Relaxed structures: amorphous As6Se58Te36

A learned potential made each cell by melting and quenching, and DFT then relaxed it at 0 K.

A cell of the glass, with its volume free (As6Se58Te36), relaxed in r2SCAN+rVV10:
100
Lattice="14.918 0 0 0 14.918 0 0 0 14.918" pbc="T T T"
Se 9.782 14.841 0.161
Se 11.225 12.93 0.358
Te 8.51 2.854 0.618
Te 6.604 7.831 0.559
Se 5.796 2.183 0.656
Se 2.748 8.454 0.711
Te 3.568 11.759 0.664
Se 1.919 0.331 0.928
Te 0.803 2.631 0.985
Se 14.433 5.967 1.022
Te 11.518 3.434 1.063
Te 2.079 6.039 1.216
Se 8.986 7.158 1.27
Se 0.403 11.892 1.284
Te 5.414 5.431 1.378
As 14.698 14.235 1.351
Te 6.006 11.352 2.036
Se 11.314 9.922 2.17
As 10.075 11.985 2.234
Se 11.597 1.347 2.558
Se 2.131 11.652 2.92
Se 9.674 8.487 3.107
Te 5.801 14.177 3.252
Te 13.573 6.464 3.415
Te 14.763 8.891 3.72
Se 4.759 5.959 3.797
Se 14.799 14.638 3.785
Se 6.938 2.862 3.876
Se 2.792 1.848 4.169
Se 10.951 13.182 4.21
As 6.962 5.247 4.344
Se 12.515 2.116 4.578
Te 13.417 12.703 4.65
Te 1.766 4.125 4.664
Se 10.231 5.045 4.814
Se 1.89 8.305 5.141
Te 5.17 1.495 5.188
Te 4.241 11.048 5.324
Se 6.158 12.793 5.387
Se 10.583 2.85 5.651
Te 11.594 9.863 5.823
Te 2.216 12.777 6.071
Se 7.501 9.896 6.697
Te 8.504 0.223 6.765
Se 6.701 5.505 6.767
Te 10.141 6.438 6.919
Se 12.39 7.628 6.915
Te 1.034 4.617 7.288
Se 13.419 4.584 7.306
Se 0.532 0.534 7.365
Te 4.698 4.114 7.375
Se 1.062 8.155 7.364
Te 9.749 10.724 7.634
Te 14.838 10.405 7.819
Te 2.968 0.63 8.126
Se 8.121 2.285 8.158
Te 12.575 13.239 8.389
Se 6.893 8.531 8.53
Se 1.852 11.928 8.489
Se 7.958 13.416 8.707
Se 5.858 2.177 8.774
Se 13.194 2.918 9.132
Se 10.968 2.569 9.514
Te 14.317 0.051 9.794
Te 8.294 5.255 10.081
Se 12.156 11.442 10.108
Se 2.66 2.034 10.2
Se 3.153 6.195 10.316
Se 14.556 8.306 10.327
Se 6.84 14.598 10.338
Te 6.598 10.275 10.378
Se 1.085 5.091 10.604
As 4.765 4.569 11.147
Se 3.54 13.222 11.218
Se 6.461 6.354 11.441
Se 10.282 12.107 11.474
As 0.518 10.213 11.566
Se 8.47 0.786 11.694
Te 10.829 7.593 11.66
Se 8.842 10.233 11.662
Te 9.89 3.784 11.908
Te 3.128 9.78 11.85
Se 12.042 5.386 11.976
Se 14.84 6.606 11.992
Te 2.001 0.044 12.097
Se 12.987 14.187 12.237
Te 5.406 12.041 13.084
Te 14.858 2.848 13.283
Se 3.728 4.151 13.264
Se 3.271 7.751 13.34
Se 14.82 13.296 13.324
As 8.339 13.929 13.344
Se 4.83 2.016 13.446
Se 12.742 10.415 13.567
Te 12.406 1.617 13.693
Se 14.884 9.421 13.747
Se 11.175 8.691 13.94
Se 8.258 4.775 13.959
Se 6.108 14.305 14.226
Te 7.589 10.878 14.707

A cell of the glass, with its volume free (As6Se58Te36), relaxed in r2SCAN+rVV10:
100
Lattice="14.8171 0 0 0 14.8171 0 0 0 14.8171" pbc="T T T"
Te 0.332 10.619 0.039
Se 4.721 6.167 0.221
Se 1.394 4.018 0.341
Se 4.275 12.095 0.523
Se 10.41 6.948 0.553
Se 10.006 4.747 0.726
Se 12.843 7.289 0.727
Te 12.909 12.518 0.749
Te 5.546 8.49 1.042
Te 2.391 0.369 1.078
Se 10.941 14.399 1.416
Se 9.106 9.822 1.506
Se 14.189 1.35 1.932
Se 8.424 12.035 2.04
Se 6.56 5.525 2.352
Te 13.365 5.484 2.396
Se 11.994 1.095 2.863
Se 1.832 11.65 2.906
Se 8.319 0.272 3.109
Se 9.824 4.244 3.205
Se 6.441 11.619 3.223
Se 2.792 4.556 3.32
As 1.9 6.817 3.312
Se 6.116 0.841 3.463
Se 2.811 1.002 3.493
Te 0.057 10.163 3.748
Se 9.856 6.365 4.064
Se 3.91 7.852 4.164
Te 5.115 5.456 4.345
Se 13.066 12.01 4.251
Se 7.157 8.752 4.453
Te 12.432 6.692 4.676
Te 4.118 13.677 4.659
Te 14.794 13.841 4.894
Te 0.12 3.311 5.154
Te 9.581 13.44 5.231
As 8.814 2.415 5.375
Se 0.633 6.688 5.425
As 7.076 11.006 5.493
Te 6.139 2.322 5.771
Te 12.564 2.271 6.105
Se 4.829 11.273 6.172
Te 7.283 7.035 6.321
Te 1.079 9.096 6.326
Se 3.561 0.059 6.701
Se 13.776 0.132 6.928
Se 9.479 4.22 6.874
Te 9.508 0.627 7.165
Se 9.942 11.849 7.345
Se 0.929 3.541 7.604
Te 0.986 12.232 7.61
As 2.617 5.205 7.744
Te 13.475 10.731 7.794
Se 11.548 7.486 7.857
Te 5.114 7.817 7.942
Se 13.014 5.657 8.203
Se 6.445 3.625 8.412
Se 11.767 12.547 8.633
Se 6.76 13.825 8.761
Se 8.722 3.274 8.903
Se 1.732 7.241 8.929
Se 7.273 10.105 9.141
Se 9.711 7.096 9.272
Te 4.075 2.103 9.62
Te 4.479 12.707 9.62
Se 13.377 1.867 9.939
Te 6.358 6.248 9.892
Se 1.808 11.042 9.873
Se 1.84 0.69 10.025
Se 3.07 4.383 9.986
Te 14.494 6.313 10.15
Se 11.082 10.18 10.336
Se 8.201 13.695 10.562
Te 8.696 11.079 11.004
Te 5.481 10.15 11.052
Se 10.463 8.1 11.305
As 0.509 2.166 11.403
Te 0.349 12.555 11.354
Te 11.438 1.621 11.57
Se 6.46 7.848 11.991
Te 4.032 14.162 12.035
Te 7.154 1.46 12.127
Te 8.779 5.09 12.078
Se 11.109 4.071 12.377
Te 3.423 6.949 12.842
Se 14.674 9.173 12.77
Te 11.998 12.813 12.932
Se 0.12 0.526 13.164
Se 1.887 12.34 13.379
Se 7.242 3.632 13.503
Se 9.526 13.097 13.547
Te 0.717 6.962 13.746
Se 3.233 3.695 13.785
Se 5.663 13.278 13.904
Se 14.089 3.926 14.019
Te 3.803 9.727 14.036
Te 9.146 0.794 14.093
Se 4.173 1.395 14.488
As 13.272 1.697 14.502
Se 7.757 9.093 14.549

A cell of the glass, with its volume free (As6Se58Te36), relaxed in r2SCAN+rVV10:
100
Lattice="14.8239 0 0 0 14.8239 0 0 0 14.8239" pbc="T T T"
Se 10.594 2.882 0.046
Te 14.028 2.745 0.11
Se 13.377 0.294 0.269
Se 8.066 0.014 0.364
Te 9.401 9.891 0.507
Se 1.645 6.073 0.74
Se 5.817 5.707 1.123
Se 11.632 11.446 1.062
Se 12.199 6.116 1.244
Te 4.698 3.482 1.492
Te 2.514 10.597 1.704
Te 9.726 6.325 1.83
Se 0.983 8.039 1.866
Se 7.603 11.082 1.895
Se 0.506 11.994 1.936
Te 4.689 13.297 1.869
Te 11.473 0.196 2.063
Se 9.113 4.002 2.645
Te 2.19 4.303 2.609
Se 3.276 0.343 2.769
Te 13.086 10.213 2.985
Se 6.65 6.259 3.276
Te 12.841 3.097 3.482
Se 5.385 8.231 3.744
Te 13.223 13.845 3.799
Se 10.636 9.364 3.898
Se 6.903 1.603 4.054
Se 14.509 1.296 4.214
Se 14.451 4.873 4.225
Te 7.187 9.955 4.162
Te 8.106 14.215 4.166
Te 1.874 7.253 4.512
Te 3.368 11.123 4.567
Te 4.57 0.787 5.113
As 9.457 4.133 5.109
Se 11.283 5.766 5.263
Se 11.181 2.425 5.449
Te 14.795 9.007 5.471
Se 1.122 11.437 5.552
Te 3.668 3.895 5.662
Se 10.758 8.012 5.803
Te 10.994 12.034 6.05
Se 7.719 13.631 6.617
Se 2.959 6.256 6.747
Se 2.225 14.635 6.665
Se 7.431 5.752 7.032
Te 1.187 1.924 7.349
Se 4.213 9.123 7.275
Se 11.523 14.2 7.278
Te 4.752 11.613 7.587
Te 9.201 0.287 8.039
Se 5.341 1.05 7.959
Se 10.412 10.519 8.008
Te 9.564 4.738 8.149
Te 7.712 8.086 8.092
Te 12.631 3.564 8.201
Te 3.996 3.05 8.366
Se 0.592 6.038 8.503
Se 13.994 0.978 8.738
As 13.411 9.176 8.78
Se 0.023 13.42 8.81
Se 0.821 8.225 9.212
Te 8.175 11.137 9.23
Se 11.929 7.485 9.399
Te 5.296 8.162 9.381
Se 2.96 11.532 9.384
Se 8.354 3.137 9.716
As 12.85 12.582 9.809
Te 13.497 5.257 10.227
As 3.168 13.672 10.461
Se 13.916 10.578 10.789
Se 0.403 3.211 10.949
Se 5.509 13.305 10.969
Te 11.174 0.78 11.138
Se 7.199 4.676 11.096
Se 3.085 5.838 11.091
Se 9.312 10.565 11.483
Se 9.167 14.053 11.578
Te 6.283 0.859 11.682
Se 8.926 8.279 11.797
Se 12.776 13.78 11.956
Te 4.04 2.384 12.095
Se 2.357 9.258 12.121
Se 2.049 12.725 12.402
Se 1.598 4.482 12.495
Se 4.693 6.329 12.678
Te 0.956 0.144 12.833
Te 0.369 7.741 12.845
Se 8.639 5.107 12.872
As 12.204 3.507 13.169
Se 5.585 10.02 13.272
Te 12.463 10.797 13.385
Se 12.381 5.88 13.718
Te 7.318 8.246 13.84
As 3.799 8.431 13.789
Se 9.249 13.318 13.81
Se 8.447 2.939 13.909
Se 2.932 1.192 14.074
Se 14.144 9.193 14.588
Se 5.786 14.541 14.639

A cell of the glass, with its volume free (As6Se58Te36), relaxed in r2SCAN+rVV10:
100
Lattice="14.7425 0 0 0 14.7425 0 0 0 14.7425" pbc="T T T"
Se 11.496 2.449 0.049
As 7.629 5.981 0.084
Se 1.212 8.826 0.191
Se 1.941 6.625 0.259
Se 1.167 13.404 0.271
Se 1.272 2.901 0.419
As 10.878 4.718 0.436
Se 13.261 5.298 0.533
As 13.507 8.699 0.672
Se 12.299 13.681 0.735
Te 4.576 0.828 0.827
Se 9.685 10.239 1.132
Se 3.915 11.57 1.405
Te 8.604 0.322 1.757
Te 5.65 3.386 1.895
Te 1.77 1.063 2.222
Se 13.308 6.918 2.255
Se 13.629 10.565 2.252
Se 4.651 9.491 2.491
Te 2.907 6.372 2.654
Se 10.508 4.415 2.839
Se 13.917 1.587 2.873
Te 6.514 6.093 2.945
Se 10.383 11.689 2.864
Se 13.121 14.184 2.951
Te 8.037 12.762 3.343
Te 5.113 14.137 3.252
Te 9.214 6.562 3.482
Te 8.03 2.216 3.762
Se 1.252 4.772 3.764
Te 1.829 9.209 3.984
Se 1.809 11.804 3.975
Se 2.54 2.868 4.125
Te 12.536 9.741 4.364
Te 7.822 9.707 4.575
Se 5.827 1.291 4.824
Te 5.023 9.271 5.063
Se 9.766 0.956 5.298
Se 2.045 0.203 5.546
Se 14.636 8.796 5.645
Se 13.013 3.158 6.117
Te 13.341 5.682 6.163
Te 2.644 12.626 6.276
Se 3.287 6.376 6.542
Se 11.924 12.595 6.493
Se 13.113 14.554 6.458
Se 6.774 4.617 6.568
Se 9.387 9.623 6.623
Se 5.197 13.23 6.575
Te 8.565 6.47 6.672
Te 10.497 2.89 6.766
Se 7.529 2.767 7.86
Se 6.051 11.46 7.858
Te 4.944 7.69 7.98
Se 3.787 1.994 8.095
Te 9.873 13.076 8.132
Te 0.397 14.472 8.122
Te 1.521 3.113 8.194
Se 2.148 5.589 8.49
Se 13.739 6.145 8.638
Se 14.349 10.375 8.629
Te 11.881 9.619 8.987
Se 3.187 9.241 9.058
Te 10.696 0.747 9.253
Se 8.184 6.868 9.295
Te 8.151 9.462 9.321
Se 11.48 6.431 9.421
Se 3.721 13.586 9.903
Se 7.753 3.751 10.008
Te 13.218 2.993 10.184
Se 10.928 3.962 10.176
As 5.295 11.862 10.178
Se 4.637 2.026 10.295
Se 11.054 11.661 10.337
Se 14.101 13.799 10.395
Se 5.472 4.209 10.482
Se 7.364 13.169 10.608
Te 0.478 11.469 10.737
Te 2.895 8.592 11.518
Te 1.199 6.183 11.683
As 6.483 7.06 11.825
Se 14.029 7.939 11.783
Se 7.221 9.319 11.845
Se 1.48 0.882 11.928
Te 11.192 14.536 11.925
As 12.106 6.578 11.966
Se 14.18 3.991 12.273
Se 8.517 5.81 12.478
Te 2.637 13.437 12.517
Se 10.651 8.376 12.616
Te 6.559 14.538 12.555
Te 12.107 10.539 12.72
Te 9.529 1.477 13.339
Te 2.928 2.597 13.278
Te 9.702 11.69 13.794
Se 5.657 7.117 14.142
Se 5.165 11.263 14.19
Se 14.019 14.538 14.153
Se 7.08 3.634 14.502
Se 6.908 12.882 14.509

A cell of the glass, with its volume free (As6Se58Te36), relaxed in r2SCAN+rVV10:
100
Lattice="14.7627 0 0 0 14.7627 0 0 0 14.7627" pbc="T T T"
Se 11.23 11.281 0.033
Se 2.344 1.181 0.143
Te 2.114 12.255 0.173
Se 9.049 12.02 0.36
Te 5.716 12.316 0.529
Se 0.137 4.12 0.658
Te 2.948 9.165 0.726
Te 12.492 8.441 0.835
Te 3.099 6.413 0.946
Se 9.341 3.56 0.95
Se 13.776 0.629 1.181
Te 8.797 6.167 1.248
Te 3.592 3.006 1.406
Se 11.84 1.935 1.459
Te 7.238 0.467 1.894
Se 5.186 6.009 2.232
Se 8.178 8.773 2.414
Te 4.592 0.04 2.642
Se 13.218 6.764 2.678
Se 1.302 8.841 2.743
Te 14.405 10.751 2.828
Te 7.759 3.032 2.918
Te 10.504 9.537 3.105
Se 12.844 3.372 3.246
Te 6.433 11.261 3.236
Se 12.119 13.227 3.372
Se 1.703 2.779 3.737
As 11.082 6.719 3.745
Te 1.151 14.323 4.228
Se 10.999 4.125 4.38
Te 1.735 5.167 4.405
Se 4.901 12.966 4.427
Se 1.11 11.879 4.677
Se 5.2 9.496 4.75
Te 9.84 12.789 4.759
Se 9.21 0.497 4.859
Te 4.516 5.621 4.91
Se 5.215 3.196 5.121
Se 7.731 6.623 5.058
Te 13.17 0.06 5.233
As 7.362 9.034 5.75
Se 11.737 7.067 6.096
As 0.368 8.278 6.129
Se 12.835 9.108 6.15
Se 7.373 12.328 6.435
Se 13.074 12.748 6.681
Se 12.198 3.81 6.987
Te 10.244 1.269 7.102
Se 8.494 5.78 7.097
Se 4.791 0.377 7.166
Te 2.081 0.606 7.354
As 4.614 2.706 7.498
Te 14.701 5.912 7.551
Te 3.809 9.134 7.726
Se 14.092 1.152 7.818
Se 1.067 9.735 7.799
Se 2.671 6.056 7.98
Se 6.595 8.716 8.005
Se 10.618 10.84 7.968
Se 4.51 11.59 8.266
Te 6.411 5.584 8.581
Te 8.508 12.341 8.619
Se 6.619 3.004 8.741
As 13.946 13.715 8.725
Se 8.691 0.207 8.811
Se 12.446 3.409 9.332
Te 2.412 12.377 9.483
Se 10.43 9.296 9.715
Se 14.132 6.828 9.803
Se 2.388 1.206 9.97
Se 11.937 14.048 10.065
Se 2.818 6.82 10.152
Te 11.687 5.679 10.262
Se 9.222 4.303 10.72
Te 1.212 3.284 10.832
Se 6.104 13.923 10.966
Te 5.678 9.48 11.158
Te 12.38 9.827 11.268
Se 2.116 10.564 11.275
Se 3.189 4.804 11.411
Se 13.179 0.539 11.663
Se 7.885 10.506 11.924
Te 7.641 6.188 12.064
Te 0.541 13.999 12.097
Se 10.264 2.839 12.222
Se 8.1 13.82 12.186
Te 5.121 2.35 12.276
Se 11.611 11.927 12.51
Te 4.402 14.427 12.84
Se 3.641 11.209 12.949
Se 5.49 7.786 13.024
Te 8.445 1.384 13.417
Te 13.367 5.114 13.576
Se 9.456 7.001 13.67
Se 14.615 12.146 13.818
Se 14.284 7.436 13.868
As 0.108 2.048 14.262
Se 10.407 0.175 14.386
Se 5.639 3.514 14.423
Te 7.441 10.055 14.481

A cell of the glass, with its volume free (As6Se58Te36), relaxed in r2SCAN+rVV10:
100
Lattice="14.8201 0 0 0 14.8201 0 0 0 14.8201" pbc="T T T"
Te 3.359 4.376 0.217
Te 8.471 11.733 0.23
Se 9.981 14.01 0.252
Se 10.787 8.471 0.381
Te 12.914 12.098 0.36
Te 0.369 10.508 0.86
Se 1.683 6.072 1.118
Te 7.453 3.872 1.166
Se 4.919 7.907 1.405
As 4.148 11.447 1.352
Se 1.968 12.523 1.6
Se 12.195 5.063 1.743
Te 13.842 14.357 1.667
Te 2.57 1.519 2.283
Te 11.61 2.631 2.275
Se 0.375 2.789 2.297
Te 9.924 9.92 2.251
Se 6.896 7.48 2.608
Se 3.617 9.426 2.612
Se 10.464 14.159 2.558
Se 4.838 4.031 3.145
As 1.107 4.914 3.16
Se 4.821 12.909 3.221
Se 14.615 9.542 3.268
Se 13.704 5.803 3.441
Te 7.309 12.402 3.517
Se 8.407 14.748 3.533
Se 10.817 7.766 3.765
Se 1.799 14.818 4.237
Te 8.367 3.978 4.444
Te 5.832 6.018 4.476
Se 10.737 2.831 4.649
Se 14.695 11.301 4.738
Se 7.803 9.568 5.298
Te 4.699 2.411 5.423
As 1.215 1.788 5.709
Se 13.633 1.312 5.813
Te 9.856 5.985 5.757
Te 2.431 11.733 5.786
Te 12.05 8.513 5.925
Te 11.315 11.203 6.036
Te 0.834 7.979 6.174
Se 1.24 5.492 6.471
Se 7.793 7.48 6.471
Te 5.127 13.099 6.907
Se 4.444 4.399 6.994
Te 10.81 14.393 6.993
Te 8.775 10.822 7.282
Te 3.354 8.986 7.515
Se 8.323 14.001 7.549
Se 1.657 0.561 7.779
Te 6.961 4.536 7.781
Te 4.287 0.69 7.903
Te 12.818 4.768 7.905
Se 13.288 2.247 7.96
Te 1.403 12.445 8.279
Se 10.335 5.018 8.435
Se 7.531 1.154 8.615
Se 5.998 9.844 8.658
As 1.268 6.04 8.855
Se 3.568 6.862 9.041
As 12.845 11.425 9.034
Se 13.169 7.905 9.116
Se 12.077 13.752 9.124
Te 10.743 8.057 9.419
Se 2.015 10.072 9.408
Se 1.708 3.798 9.664
Se 7.086 6.126 9.704
Te 4.8 11.854 9.937
Se 10.739 10.704 9.995
Se 7.24 12.479 10.548
Te 5.131 3.064 10.826
Te 7.389 0.203 11.177
Se 0.178 0.209 11.307
Se 3.897 14.398 11.26
Te 11.283 3.812 11.401
Se 13.529 11.649 11.406
As 3.044 4.556 11.515
Se 0.812 12.682 11.477
Se 6.947 4.632 11.611
Se 9.742 0.062 11.681
Te 0.531 7.658 11.731
Te 9.977 6.958 12.035
Te 8.404 9.372 12.13
Se 4.998 10.667 12.345
Se 13.635 3.957 12.416
Se 13.073 0.268 12.589
Se 9.931 11.323 12.952
Se 2.717 7.839 13.123
Se 1.978 3.237 13.196
Se 9.904 2.816 13.3
Se 2.946 10.2 13.29
Te 13.613 6.361 13.403
Te 3.965 14.386 13.78
Se 6.154 2.726 14.129
Se 7.184 9.015 14.26
Se 6.294 0.273 14.425
Se 12.887 9.211 14.368
Se 13.711 1.347 14.557
Se 9.544 4.796 14.626
